Relaxed crystal structures

Li2Sr (Fd-3m), relaxed in r2SCAN:
{"group": "Fd-3m", "origin": 2, "cell": {"a": 9.267}, "sites": [["Sr", "8a", 0.125, 0.125, 0.125], ["Li", "16d", 0.5, 0.5, 0.5]]}

Li2Ba (Fd-3m), relaxed in r2SCAN:
{"group": "Fd-3m", "origin": 2, "cell": {"a": 9.491}, "sites": [["Ba", "8a", 0.125, 0.125, 0.125], ["Li", "16d", 0.5, 0.5, 0.5]]}

Li2Ba (P63/mmc), relaxed in r2SCAN:
{"group": "P6_3/mmc", "cell": {"a": 6.769, "c": 10.729}, "sites": [["Ba", "4f", "1/3", "2/3", 0.0567], ["Li", "2a", 0, 0, 0], ["Li", "6h", 0.84, 0.68, 0.25]]}

Li2La (Fd-3m), relaxed in r2SCAN:
{"group": "Fd-3m", "origin": 2, "cell": {"a": 8.623}, "sites": [["La", "8a", 0.125, 0.125, 0.125], ["Li", "16d", 0.5, 0.5, 0.5]]}

Li2Mg (I4/mmm), relaxed in r2SCAN:
{"group": "I4/mmm", "cell": {"a": 3.426, "c": 10.371}, "sites": [["Mg", "2a", 0, 0, 0], ["Li", "4e", 0, 0, 0.3275]]}

Li2Ba (Imma), relaxed in r2SCAN:
{"group": "Imma", "cell": {"a": 5.501, "b": 8.775, "c": 9.221}, "sites": [["Ba", "4e", 0, 0.25, 0.5583], ["Li", "8h", 0, 0.0718, 0.1631]]}

Li2Ba (P6/mmm), relaxed in r2SCAN:
{"group": "P6/mmm", "cell": {"a": 5.396, "c": 4.651}, "sites": [["Li", "2c", "1/3", "2/3", 0], ["Ba", "1b", 0, 0, 0.5]]}

Li2Sr (P63/mmc), relaxed in r2SCAN:
{"group": "P6_3/mmc", "cell": {"a": 6.561, "c": 10.594}, "sites": [["Sr", "4f", "1/3", "2/3", 0.0612], ["Li", "2a", 0, 0, 0], ["Li", "6h", 0.8359, 0.6718, 0.25]]}
